Relaxed structures: P-3m1 La2O2Se(0001) on F-43m GaAs(111)B

4 cells of La2O2Se(0001) on 4 of GaAs(111)B, with [1-210] along [10-1]; the film is strained by −1.9% and −1.9% in the plane and +1.7% along its normal. The learned potential PET-MAD placed the film on the substrate, for up to three pairs of terminations. DFT then relaxed up to 6 Å on each side of the interface, with the rest of the substrate held and the rest of the film rigid, and the same atoms of each slab alone.

The interface (28 As, 28 Ga, 24 La, 24 O and 12 Se atoms), relaxed in r2SCAN+rVV10:
116
Lattice="7.9899 0 0 -3.9949 6.9194 0 0 0 56" pbc="T T F"
Ga 3.992 2.481 6.677
Ga -2.154 5.673 6.678
Ga 2.153 5.671 6.673
As -0.003 0.291 6.761
As -1.746 3.308 6.76
As 1.741 3.31 6.758
As 0 6.915 6.821
Ga 0.002 0.004 9.242
Ga -1.991 3.454 9.242
Ga 1.993 3.455 9.239
Ga 0.003 6.918 9.317
As 1.993 1.155 10.107
As 6.001 1.155 10.108
As 0.002 4.604 10.107
As 3.996 4.611 10.097
Ga 1.998 1.153 12.543
Ga 5.992 1.153 12.543
Ga 0 4.613 12.543
Ga 3.995 4.613 12.543
As 0 2.307 13.359
As 3.995 2.307 13.359
As -1.998 5.766 13.359
As 1.998 5.766 13.359
Ga 0 2.307 15.805
Ga 3.995 2.307 15.805
Ga -1.998 5.766 15.805
Ga 1.998 5.766 15.805
As 0 0 16.621
As 3.995 0 16.621
As -1.997 3.46 16.621
As 1.997 3.46 16.621
Ga 0 0 19.067
Ga 3.995 0 19.067
Ga -1.997 3.46 19.067
Ga 1.997 3.46 19.067
As 1.998 1.153 19.883
As 5.992 1.153 19.883
As 0 4.613 19.883
As 3.995 4.613 19.883
Ga 1.998 1.153 22.329
Ga 5.992 1.153 22.329
Ga 0 4.613 22.329
Ga 3.995 4.613 22.329
As -0.009 2.312 23.087
As 4.002 2.311 23.094
As -1.998 5.757 23.094
As 1.995 5.767 23.301
Ga -0.115 2.372 25.5
Ga 4.101 2.378 25.508
Ga -2.007 5.637 25.507
Ga 1.972 5.779 25.875
As 0.094 0.06 26.426
As 3.861 0.077 26.446
As 1.991 3.346 26.428
As 5.992 3.459 26.606
Ga 1.962 1.171 27.615
O 1.978 1.16 29.447
O 5.977 1.11 29.547
O 0.026 4.641 29.547
O 3.944 4.638 29.552
La 5.979 3.463 29.944
La 1.983 3.552 30.094
La 0.058 6.881 30.09
La 3.904 6.878 30.094
Se -0.017 2.311 32.13
Se 3.989 2.311 32.13
Se -2.009 5.762 32.13
Se 1.984 5.769 32.18
La 1.988 1.153 34.216
La 5.983 1.161 34.232
La -0.016 4.61 34.232
La 3.991 4.61 34.232
O 3.984 0.001 34.877
O 7.979 0.001 34.877
O 1.987 3.461 34.877
O 5.982 3.461 34.877
O 1.987 1.154 36.669
O 5.982 1.154 36.669
O -0.011 4.614 36.669
O 3.984 4.614 36.669
La 3.984 0.001 37.318
La 7.979 0.001 37.318
La 1.987 3.461 37.318
La 5.981 3.461 37.318
Se -0.011 2.307 39.411
Se 3.984 2.307 39.411
Se -2.009 5.767 39.411
Se 1.986 5.767 39.411
La 1.987 1.154 41.505
La 5.982 1.154 41.505
La -0.011 4.614 41.505
La 3.984 4.614 41.505
O 3.984 0.001 42.153
O 7.979 0.001 42.153
O 1.987 3.461 42.153
O 5.982 3.461 42.153
O 1.987 1.154 43.945
O 5.982 1.154 43.945
O -0.011 4.614 43.945
O 3.984 4.614 43.945
La 3.984 0.001 44.594
La 7.979 0.001 44.594
La 1.987 3.461 44.594
La 5.981 3.461 44.594
Se -0.014 2.311 46.694
Se 3.981 2.311 46.694
Se -2.011 5.77 46.694
Se 1.983 5.77 46.694
La 1.987 1.151 48.8
La 5.982 1.151 48.8
La -0.01 4.611 48.8
La 3.985 4.611 48.8
O 1.988 3.459 49.373
O 5.983 3.459 49.373
O -0.01 6.919 49.373
O 3.985 6.919 49.373

The strained slab of P-3m1 La2O2Se(0001) alone (24 La, 24 O and 12 Se atoms), relaxed in r2SCAN+rVV10:
60
Lattice="7.9899 0 0 -3.9949 6.9194 0 0 0 33.6" pbc="T T F"
O 2.001 1.141 6.853
O 5.995 1.142 6.853
O 0.004 4.601 6.853
O 3.998 4.602 6.853
La 1.999 3.451 7.441
La 5.995 3.45 7.441
La 0.002 6.91 7.441
La 3.997 6.91 7.441
Se 0.004 2.295 9.525
Se 3.999 2.296 9.525
Se -1.993 5.755 9.525
Se 2.002 5.755 9.525
La 2.003 1.141 11.612
La 5.998 1.141 11.612
La 0.005 4.601 11.612
La 4 4.601 11.612
O 2.003 3.448 12.265
O 5.998 3.448 12.265
O 0.005 6.908 12.265
O 4 6.908 12.265
O 2.002 1.142 14.056
O 5.997 1.142 14.056
O 0.005 4.602 14.056
O 4 4.602 14.056
La 2.002 3.448 14.706
La 5.997 3.448 14.706
La 0.005 6.908 14.706
La 4 6.908 14.706
Se 0.005 2.295 16.799
Se 3.999 2.295 16.799
Se -1.993 5.755 16.799
Se 2.002 5.755 16.799
La 2.002 1.142 18.892
La 5.997 1.142 18.892
La 0.005 4.602 18.892
La 4 4.602 18.892
O 2.003 3.448 19.541
O 5.998 3.448 19.541
O 0.005 6.908 19.541
O 4 6.908 19.541
O 2.002 1.142 21.333
O 5.997 1.142 21.333
O 0.005 4.602 21.333
O 4 4.602 21.333
La 2.002 3.448 21.982
La 5.997 3.448 21.982
La 0.005 6.908 21.982
La 4 6.908 21.982
Se 0.002 2.299 24.082
Se 3.997 2.299 24.082
Se -1.996 5.758 24.082
Se 1.999 5.758 24.082
La 2.003 1.139 26.188
La 5.998 1.139 26.188
La 0.006 4.599 26.188
La 4.001 4.599 26.188
O 2.003 3.447 26.761
O 5.998 3.447 26.761
O 0.006 6.906 26.761
O 4.001 6.906 26.761

The interface (28 As, 28 Ga, 24 La, 24 O and 12 Se atoms), relaxed in r2SCAN+rVV10:
116
Lattice="7.9899 0 0 -3.9949 6.9194 0 0 0 60.48" pbc="T T F"
As -2.003 5.761 7.929
Ga -2.003 3.704 9.487
Ga -3.782 6.794 9.495
Ga -0.223 6.79 9.497
As 5.984 1.148 10.016
Ga 1.994 3.463 10.37
As 1.994 1.129 10.635
As -0.03 4.619 10.636
As 4.017 4.624 10.639
Ga 5.992 1.155 12.733
Ga 1.997 1.166 13.057
Ga 0.011 4.606 13.057
Ga 3.985 4.607 13.06
As 0 2.307 13.791
As 3.995 2.307 13.791
As -1.998 5.766 13.791
As 1.998 5.766 13.791
Ga 0 2.307 16.237
Ga 3.995 2.307 16.237
Ga -1.998 5.766 16.237
Ga 1.998 5.766 16.237
As 0 0 17.053
As 3.995 0 17.053
As -1.997 3.46 17.053
As 1.997 3.46 17.053
Ga 0 0 19.499
Ga 3.995 0 19.499
Ga -1.997 3.46 19.499
Ga 1.997 3.46 19.499
As 1.998 1.153 20.315
As 5.992 1.153 20.315
As 0 4.613 20.315
As 3.995 4.613 20.315
Ga 1.998 1.153 22.761
Ga 5.992 1.153 22.761
Ga 0 4.613 22.761
Ga 3.995 4.613 22.761
As 0 2.307 23.577
As 3.995 2.307 23.577
As -1.998 5.766 23.577
As 1.998 5.766 23.577
Ga -0.007 2.286 26.02
Ga 3.986 2.31 26.034
Ga -2.018 5.776 26.021
Ga 2.01 5.779 26.02
As 7.986 0 26.818
As -1.979 3.473 26.836
As 1.963 3.478 26.835
As -0.004 6.894 26.835
Ga 3.99 0.507 29.212
Ga 2.442 3.199 29.205
Ga 5.549 3.205 29.212
Ga 3.996 6.915 29.245
As 1.934 1.124 30.305
As 6.052 1.115 30.302
As 3.985 4.676 30.304
O -1.991 5.753 32.744
O -0.01 2.323 32.757
O 3.986 2.302 32.819
O 1.968 5.751 32.756
La 3.982 0.007 33.254
La 1.995 3.451 33.257
La 5.971 3.452 33.254
La 3.98 6.917 33.25
Se 1.987 1.138 35.385
Se 5.997 1.14 35.384
Se -0.003 4.604 35.387
Se 3.994 4.614 35.385
La 0.004 2.293 37.47
La 3.999 2.293 37.469
La -1.993 5.753 37.47
La 2.001 5.753 37.47
O 2 3.447 38.123
O 5.995 3.447 38.123
O 0.002 6.907 38.123
O 3.997 6.907 38.123
O 0.002 2.294 39.915
O 3.997 2.294 39.915
O -1.995 5.754 39.915
O 2 5.754 39.915
La 2 3.448 40.564
La 5.995 3.448 40.564
La 0.002 6.907 40.564
La 3.997 6.907 40.564
Se 2 1.141 42.657
Se 5.995 1.141 42.657
Se 0.002 4.601 42.657
Se 3.997 4.601 42.657
La 0.002 2.294 44.751
La 3.997 2.294 44.751
La -1.995 5.754 44.751
La 2 5.754 44.751
O 2 3.447 45.399
O 5.995 3.447 45.399
O 0.002 6.907 45.399
O 3.997 6.907 45.399
O 0.002 2.294 47.191
O 3.997 2.294 47.191
O -1.995 5.754 47.191
O 2 5.754 47.191
La 2 3.448 47.84
La 5.995 3.448 47.84
La 0.002 6.907 47.84
La 3.997 6.907 47.84
Se 2.001 1.145 49.94
Se 5.996 1.145 49.94
Se 0.004 4.605 49.94
Se 3.998 4.605 49.94
La 0 2.292 52.046
La 3.995 2.292 52.046
La -1.997 5.752 52.046
La 1.998 5.752 52.046
O 1.999 3.446 52.62
O 5.994 3.446 52.62
O 0.001 6.905 52.62
O 3.996 6.905 52.62
